Relaxed point defects in Ru3Si (P4/mmm)

Each is one defect in a periodic cell, named by the atoms that it adds and removes. Nearby atoms may have rearranged, and its site needn't be the most stable one. Unless it was free, the lattice is the bulk crystal's, which may come from another functional.

Bi in place of one Si atom (BiRu48Si15), relaxed in r2SCAN:
64
Lattice="-5.616 -5.616 6.5897 -5.616 5.616 6.5897 -22.4639 0 13.1794" pbc="T T T"
Si -5.616 0 3.295
Si -2.874 0 3.295
Ru -4.224 -1.412 4.747
Ru -4.224 1.412 4.747
Ru -8.424 -2.808 6.59
Ru -5.616 -2.801 6.59
Ru -11.232 0 6.61
Ru -8.417 0 6.589
Ru -5.616 0 6.59
Ru -8.424 2.808 6.59
Ru -5.616 2.801 6.59
Ru -9.84 -4.204 8.432
Ru -12.627 -1.395 8.428
Ru -9.837 -1.395 8.428
Ru -12.627 1.395 8.428
Ru -9.837 1.395 8.428
Ru -9.84 4.204 8.432
Si -14.013 -2.781 9.885
Si -11.232 -2.801 9.885
Si -8.451 -2.781 9.885
Si -16.848 0 9.885
Si -14.033 0 9.885
Si -11.232 0 9.885
Si -8.431 0 9.885
Si -14.013 2.781 9.885
Si -11.232 2.801 9.885
Si -8.451 2.781 9.885
Ru -12.624 -4.204 11.337
Ru -15.436 -1.392 11.337
Ru -12.627 -1.395 11.341
Ru -9.837 -1.395 11.341
Ru -15.436 1.392 11.337
Ru -12.627 1.395 11.341
Ru -9.837 1.395 11.341
Ru -12.624 4.204 11.337
Ru -19.656 -2.808 13.179
Ru -16.848 -2.801 13.179
Ru -19.649 0 13.18
Ru -16.848 0 13.179
Ru -14.047 0 13.18
Ru -11.232 0 13.159
Ru -19.656 2.808 13.179
Ru -16.848 2.801 13.179
Ru -21.052 -4.224 15.022
Ru -23.946 -1.482 14.983
Ru -20.982 -1.482 14.983
Ru -18.24 -1.412 15.022
Ru -18.24 1.412 15.022
Ru -23.946 1.482 14.983
Ru -20.982 1.482 14.983
Ru -21.052 4.224 15.022
Si -22.464 -2.874 16.474
Bi -22.464 0 16.474
Si -19.59 0 16.474
Si -22.464 2.874 16.474
Ru -23.876 -4.224 17.927
Ru -23.876 4.224 17.927
Ru -23.946 -1.482 17.966
Ru -20.982 -1.482 17.966
Ru -23.946 1.482 17.966
Ru -20.982 1.482 17.966
Ru -25.279 0 19.769
Ru -29.492 -1.392 21.612
Ru -29.492 1.392 21.612

V in place of one Ru atom (Ru47Si16V), relaxed in r2SCAN:
64
Lattice="-5.616 -5.616 6.5897 -5.616 5.616 6.5897 -22.4639 0 13.1794" pbc="T T T"
V 0 0 0
Si -2.808 -2.808 3.295
Si -5.616 0 3.295
Si -2.803 0 3.281
Si -2.808 2.808 3.295
Ru -4.207 -1.401 4.742
Ru -4.207 1.401 4.742
Ru -8.431 -2.801 6.59
Ru -5.616 -2.793 6.59
Ru -11.232 0 6.59
Ru -8.423 0 6.59
Ru -5.616 0 6.59
Ru -8.431 2.801 6.59
Ru -5.616 2.793 6.59
Ru -9.831 -4.207 8.437
Ru -12.629 -1.397 8.447
Ru -9.835 -1.397 8.447
Ru -12.629 1.397 8.447
Ru -9.835 1.397 8.447
Ru -9.831 4.207 8.437
Si -14.04 -2.808 9.885
Si -11.232 -2.803 9.898
Si -16.848 0 9.885
Si -14.035 0 9.898
Si -11.232 0 9.93
Si -14.04 2.808 9.885
Si -11.232 2.803 9.898
Ru -12.641 -4.215 11.332
Ru -15.447 -1.409 11.332
Ru -15.447 1.409 11.332
Ru -12.641 4.215 11.332
Ru -12.646 -1.414 11.364
Ru -9.818 -1.414 11.364
Ru -12.646 1.414 11.364
Ru -9.818 1.414 11.364
Ru -19.649 -2.815 13.179
Ru -16.848 -2.807 13.179
Ru -19.641 0 13.179
Ru -16.848 0 13.179
Ru -14.055 0 13.179
Ru -19.649 2.815 13.179
Ru -16.848 2.807 13.179
Ru -21.055 -4.215 15.027
Ru -23.878 -1.414 14.994
Ru -21.049 -1.414 14.994
Ru -18.249 -1.409 15.027
Ru -23.878 1.414 14.994
Ru -21.049 1.414 14.994
Ru -18.249 1.409 15.027
Ru -21.055 4.215 15.027
Si -22.464 0 16.429
Si -22.464 -2.803 16.461
Si -19.661 0 16.461
Si -22.464 2.803 16.461
Ru -23.865 -4.207 17.922
Ru -23.861 -1.397 17.912
Ru -21.066 -1.397 17.912
Ru -23.861 1.397 17.912
Ru -21.066 1.397 17.912
Ru -23.865 4.207 17.922
Ru -25.273 0 19.769
Ru -29.489 -1.401 21.617
Ru -29.489 1.401 21.617
Si -30.893 0 23.077

V in place of one Si atom (Ru48Si15V), relaxed in r2SCAN:
64
Lattice="-5.616 -5.616 6.5897 -5.616 5.616 6.5897 -22.4639 0 13.1794" pbc="T T T"
Si -5.616 0 3.295
Ru -4.209 -1.403 4.743
Ru -4.209 1.403 4.743
Ru -8.424 -2.808 6.59
Ru -5.616 -2.804 6.583
Ru -11.232 0 6.602
Ru -8.42 0 6.597
Ru -5.616 0 6.59
Ru -8.424 2.808 6.59
Ru -5.616 2.804 6.583
Ru -9.825 -4.213 8.436
Ru -12.631 -1.4 8.434
Ru -9.832 -1.4 8.434
Ru -12.631 1.4 8.434
Ru -9.832 1.4 8.434
Ru -9.825 4.213 8.436
Si -14.032 -2.8 9.885
Si -11.232 -2.815 9.885
Si -8.432 -2.8 9.885
Si -16.848 0 9.885
Si -14.047 0 9.885
Si -11.232 0 9.885
Si -14.032 2.8 9.885
Si -11.232 2.815 9.885
Si -8.432 2.8 9.885
Ru -12.639 -4.213 11.333
Ru -15.445 -1.407 11.333
Ru -12.631 -1.4 11.335
Ru -9.832 -1.4 11.335
Ru -15.445 1.407 11.333
Ru -12.631 1.4 11.335
Ru -9.832 1.4 11.335
Ru -12.639 4.213 11.333
Ru -19.656 -2.808 13.179
Ru -16.848 -2.804 13.186
Ru -19.652 0 13.172
Ru -16.848 0 13.179
Ru -14.044 0 13.172
Ru -11.232 0 13.167
Ru -19.656 2.808 13.179
Ru -16.848 2.804 13.186
Ru -21.061 -4.209 15.026
Ru -23.891 -1.427 15.012
Ru -21.037 -1.427 15.012
Ru -18.255 -1.403 15.026
Ru -23.891 1.427 15.012
Ru -21.037 1.427 15.012
Ru -18.255 1.403 15.026
Ru -21.061 4.209 15.026
Si -22.464 -2.791 16.474
Si -25.255 0 16.474
V -22.464 0 16.474
Si -19.673 0 16.474
Si -22.464 2.791 16.474
Ru -23.867 -4.209 17.923
Ru -23.891 -1.427 17.937
Ru -21.037 -1.427 17.937
Ru -23.891 1.427 17.937
Ru -21.037 1.427 17.937
Ru -23.867 4.209 17.923
Ru -25.276 0 19.776
Ru -29.483 -1.407 21.616
Ru -29.483 1.407 21.616
Si -30.881 0 23.064

Au in place of one Ru atom (AuRu47Si16), relaxed in r2SCAN:
64
Lattice="-5.616 -5.616 6.5897 -5.616 5.616 6.5897 -22.4639 0 13.1794" pbc="T T T"
Au 0 0 0
Si -2.808 -2.808 3.295
Si -5.616 0 3.295
Si -2.808 2.808 3.295
Ru -4.214 -1.396 4.744
Ru -4.214 1.396 4.744
Ru -8.422 -2.81 6.59
Ru -5.616 -2.729 6.59
Ru -11.232 0 6.59
Ru -8.426 0 6.59
Ru -5.616 0 6.59
Ru -5.616 2.729 6.59
Ru -8.422 2.81 6.59
Ru -9.836 -4.214 8.436
Ru -12.633 -1.401 8.428
Ru -9.831 -1.401 8.428
Ru -12.633 1.401 8.428
Ru -9.831 1.401 8.428
Ru -9.836 4.214 8.436
Si -14.04 -2.808 9.885
Si -11.232 -2.804 9.885
Si -16.848 0 9.885
Si -14.036 0 9.885
Si -11.232 0 9.889
Si -8.428 0 9.885
Si -14.04 2.808 9.885
Si -11.232 2.804 9.885
Ru -12.634 -4.22 11.334
Ru -15.452 -1.402 11.334
Ru -12.659 -1.427 11.303
Ru -9.805 -1.427 11.303
Ru -15.452 1.402 11.334
Ru -12.659 1.427 11.303
Ru -9.805 1.427 11.303
Ru -12.634 4.22 11.334
Ru -19.658 -2.806 13.179
Ru -16.848 -2.81 13.179
Ru -19.577 0 13.179
Ru -16.848 0 13.179
Ru -14.119 0 13.179
Ru -19.658 2.806 13.179
Ru -16.848 2.81 13.179
Ru -21.062 -4.22 15.025
Ru -18.244 -1.402 15.025
Ru -18.244 1.402 15.025
Ru -21.062 4.22 15.025
Ru -23.891 -1.427 15.056
Ru -21.037 -1.427 15.056
Ru -23.891 1.427 15.056
Ru -21.037 1.427 15.056
Si -22.464 -2.804 16.474
Si -25.268 0 16.474
Si -22.464 0 16.47
Si -19.66 0 16.474
Si -22.464 2.804 16.474
Ru -23.86 -4.214 17.923
Ru -23.865 -1.401 17.931
Ru -21.063 -1.401 17.931
Ru -23.865 1.401 17.931
Ru -21.063 1.401 17.931
Ru -23.86 4.214 17.923
Ru -25.269 0 19.769
Ru -29.482 -1.396 21.615
Ru -29.482 1.396 21.615

Au in place of one Si atom (AuRu48Si15), relaxed in r2SCAN:
64
Lattice="-5.616 -5.616 6.5897 -5.616 5.616 6.5897 -22.4639 0 13.1794" pbc="T T T"
Si -5.616 0 3.295
Ru -4.212 -1.403 4.743
Ru -4.212 1.403 4.743
Ru -8.424 -2.808 6.59
Ru -5.616 -2.796 6.579
Ru -11.232 0 6.598
Ru -8.412 0 6.601
Ru -5.616 0 6.59
Ru -8.424 2.808 6.59
Ru -5.616 2.796 6.579
Ru -9.828 -4.213 8.436
Ru -12.632 -1.4 8.436
Ru -9.832 -1.4 8.436
Ru -12.632 1.4 8.436
Ru -9.832 1.4 8.436
Ru -9.828 4.213 8.436
Si -14.03 -2.798 9.885
Si -11.232 -2.813 9.885
Si -8.434 -2.798 9.885
Si -16.848 0 9.885
Si -14.045 0 9.885
Si -11.232 0 9.885
Si -14.03 2.798 9.885
Si -11.232 2.813 9.885
Si -8.434 2.798 9.885
Ru -12.636 -4.213 11.333
Ru -15.445 -1.404 11.333
Ru -12.632 -1.4 11.333
Ru -9.832 -1.4 11.333
Ru -15.445 1.404 11.333
Ru -12.632 1.4 11.333
Ru -9.832 1.4 11.333
Ru -12.636 4.213 11.333
Ru -19.656 -2.808 13.179
Ru -16.848 -2.796 13.19
Ru -19.644 0 13.168
Ru -16.848 0 13.179
Ru -14.052 0 13.168
Ru -11.232 0 13.172
Ru -19.656 2.808 13.179
Ru -16.848 2.796 13.19
Ru -21.061 -4.212 15.026
Ru -23.925 -1.461 14.954
Ru -21.003 -1.461 14.954
Ru -18.252 -1.403 15.026
Ru -18.252 1.403 15.026
Ru -23.925 1.461 14.954
Ru -21.003 1.461 14.954
Ru -21.061 4.212 15.026
Si -22.464 -2.788 16.474
Si -25.252 0 16.474
Au -22.464 0 16.474
Si -19.676 0 16.474
Si -22.464 2.788 16.474
Ru -23.867 -4.212 17.923
Ru -23.867 4.212 17.923
Ru -23.925 -1.461 17.994
Ru -21.003 -1.461 17.994
Ru -23.925 1.461 17.994
Ru -21.003 1.461 17.994
Ru -25.284 0 19.78
Ru -29.483 -1.404 21.615
Ru -29.483 1.404 21.615
Si -30.883 0 23.064

Cd in place of one Ru atom (CdRu47Si16), relaxed in r2SCAN:
64
Lattice="-5.616 -5.616 6.5897 -5.616 5.616 6.5897 -22.4639 0 13.1794" pbc="T T T"
Cd 0 0 0
Si -2.808 -2.808 3.295
Si -5.616 0 3.295
Si -2.808 2.808 3.295
Ru -4.213 -1.393 4.744
Ru -4.213 1.393 4.744
Ru -8.419 -2.813 6.59
Ru -5.616 -2.711 6.59
Ru -11.232 0 6.59
Ru -8.416 0 6.59
Ru -5.616 0 6.59
Ru -5.616 2.711 6.59
Ru -8.419 2.813 6.59
Ru -9.839 -4.213 8.435
Ru -12.627 -1.395 8.424
Ru -9.837 -1.395 8.424
Ru -12.627 1.395 8.424
Ru -9.837 1.395 8.424
Ru -9.839 4.213 8.435
Si -14.04 -2.808 9.885
Si -11.232 -2.796 9.89
Si -16.848 0 9.885
Si -14.028 0 9.89
Si -11.232 0 9.926
Si -8.436 0 9.89
Si -14.04 2.808 9.885
Si -11.232 2.796 9.89
Ru -12.635 -4.223 11.334
Ru -12.682 -1.45 11.298
Ru -9.782 -1.45 11.298
Ru -15.455 -1.403 11.334
Ru -15.455 1.403 11.334
Ru -12.682 1.45 11.298
Ru -9.782 1.45 11.298
Ru -12.635 4.223 11.334
Ru -19.661 -2.803 13.179
Ru -16.848 -2.8 13.179
Ru -19.559 0 13.179
Ru -16.848 0 13.179
Ru -14.137 0 13.179
Ru -19.661 2.803 13.179
Ru -16.848 2.8 13.179
Ru -21.061 -4.223 15.025
Ru -18.241 -1.403 15.025
Ru -18.241 1.403 15.025
Ru -21.061 4.223 15.025
Ru -23.914 -1.45 15.061
Ru -21.014 -1.45 15.061
Ru -23.914 1.45 15.061
Ru -21.014 1.45 15.061
Si -22.464 0 16.433
Si -22.464 -2.796 16.469
Si -25.26 0 16.469
Si -19.668 0 16.469
Si -22.464 2.796 16.469
Ru -23.857 -4.213 17.924
Ru -23.859 -1.395 17.935
Ru -21.069 -1.395 17.935
Ru -23.859 1.395 17.935
Ru -21.069 1.395 17.935
Ru -23.857 4.213 17.924
Ru -25.28 0 19.769
Ru -29.483 -1.393 21.615
Ru -29.483 1.393 21.615

Cd in place of one Si atom (CdRu48Si15), relaxed in r2SCAN:
64
Lattice="-5.616 -5.616 6.5897 -5.616 5.616 6.5897 -22.4639 0 13.1794" pbc="T T T"
Si -5.616 0 3.295
Ru -4.214 -1.403 4.743
Ru -4.214 1.403 4.743
Ru -8.424 -2.808 6.59
Ru -5.616 -2.8 6.588
Ru -11.232 0 6.592
Ru -8.416 0 6.592
Ru -5.616 0 6.59
Ru -8.424 2.808 6.59
Ru -5.616 2.8 6.588
Ru -9.83 -4.213 8.436
Ru -12.633 -1.401 8.436
Ru -9.831 -1.401 8.436
Ru -12.633 1.401 8.436
Ru -9.831 1.401 8.436
Ru -9.83 4.213 8.436
Si -14.034 -2.802 9.885
Si -11.232 -2.81 9.885
Si -8.43 -2.802 9.885
Si -16.848 0 9.885
Si -14.042 0 9.885
Si -11.232 0 9.885
Si -14.034 2.802 9.885
Si -11.232 2.81 9.885
Si -8.43 2.802 9.885
Ru -12.634 -4.213 11.333
Ru -15.445 -1.402 11.333
Ru -12.633 -1.401 11.333
Ru -9.831 -1.401 11.333
Ru -15.445 1.402 11.333
Ru -12.633 1.401 11.333
Ru -9.831 1.401 11.333
Ru -12.634 4.213 11.333
Ru -19.656 -2.808 13.179
Ru -16.848 -2.8 13.181
Ru -19.648 0 13.177
Ru -16.848 0 13.179
Ru -14.048 0 13.177
Ru -11.232 0 13.177
Ru -19.656 2.808 13.179
Ru -16.848 2.8 13.181
Ru -23.929 -1.465 14.945
Ru -20.999 -1.465 14.945
Ru -23.929 1.465 14.945
Ru -20.999 1.465 14.945
Ru -21.061 -4.214 15.026
Ru -18.25 -1.403 15.026
Ru -18.25 1.403 15.026
Ru -21.061 4.214 15.026
Si -22.464 -2.796 16.474
Si -25.26 0 16.474
Cd -22.464 0 16.474
Si -19.668 0 16.474
Si -22.464 2.796 16.474
Ru -23.867 -4.214 17.923
Ru -23.867 4.214 17.923
Ru -23.929 -1.465 18.004
Ru -20.999 -1.465 18.004
Ru -23.929 1.465 18.004
Ru -20.999 1.465 18.004
Ru -25.28 0 19.771
Ru -29.483 -1.402 21.616
Ru -29.483 1.402 21.616
Si -30.886 0 23.064
